Tetragonal Sc2SbO2 from first principles

This crystal was modelled from La2SbO2 (I4/mmm; itself a constructed crystal) by replacing La by Sc.

Method
We optimised the atoms and lattice with plane-wave r2SCAN in our DFT code, keeping the symmetry. For comparison we relaxed it with the hybrid HSE06 (our DFT code).

Computing times, on virtual CPUs of a shared AMD EPYC server
Method | k-points | One run
r2SCAN (our DFT code) | 9×9×9 | 22 s on 1 CPU
r2SCAN (our DFT code, second run) | 9×9×9 | 38 s on 1 CPU
OFR2 (VASP) | 9×9×9 | not given
HSE06 (our DFT code) | 7×7×7 | 39 s on 2 CPUs
One run is the wall time to compute the 5-atom cell from scratch, at fixed geometry with those k-points, plus any analysis of its bands, orbitals and charges, which differs between methods.

The plasma energy is the unscreened one, from the bands' slopes on the Fermi surface, which was sampled on a fine grid of its own, and not on the k-mesh. It is not the plasmon's energy, which is shifted by transitions between bands. Among metals that have been measured, Drude fits to optical data mostly come within 10% of such values for simple and noble metals. They are up to about 40% lower for transition metals and their compounds, and lower still for strongly correlated ones. The mean over directions is a root mean square, and can be far from the value in any one direction: here the values in the basal plane and along c differ more than tenfold. In so anisotropic a metal, the value for the direction that conducts least is rough, and can be off twofold or more. The product ρλ of resistivity and mean free path follows from the Fermi surface alone, which was sampled on a fine grid of its own, and not on the k-mesh. It assumes one mean free path λ for all electrons, and gives neither ρ nor λ by itself. The smaller it is, the less resistivity a thin film's or wire's surfaces add. As a guide to real films it is rough: among metals that have been measured, fits to resistivity against thickness match it for some, and are larger for most, at times tenfold. The mean over directions is a harmonic one, and can be far from the value in any one direction: here the values in the basal plane and along c differ more than tenfold. HSE06 tends to make a metal's bands too wide and its moments too large, so a GGA is often nearer to measurement.

Structure
The crystal is tetragonal (I4/mmm). Its primitive cell in JSON:
{"lattice_angstrom": [[0.0, -3.625, 0.0], [-3.625, 0.0, 0.0], [1.8125, -1.8125, -6.2931]], "species": ["O", "O", "Sb", "Sc", "Sc"], "fractional": [[0.75, 0.75, 0.5], [0.25, 0.25, 0.5], [0.0, 0.0, 0.0], [0.3295, 0.6705, 0.3411], [0.6705, 0.3295, 0.6589]]}

Properties
Property | r2SCAN | HSE06
Formation energy (eV/atom) | −2.821 | −2.739
Volume per atom (Å³) | 16.54 | 16.49
Drude plasma energy (mean over directions), in eV | 5.21 | n/a
Resistivity times mean free path, ρλ (mean over directions), in 10⁻¹⁶ Ω m² | 22.2 | n/a

It has no band gap in r2SCAN, and the states at the Fermi level are mainly Sb p and Sc d. It has none in HSE06 either.

Stability
At 0 K, PBEsol in our DFT code finds an imaginary vibration in a supercell of 320 atoms, which may only come from too few k-points, though PBEsol in the program VASP finds no imaginary vibration at the zone centre.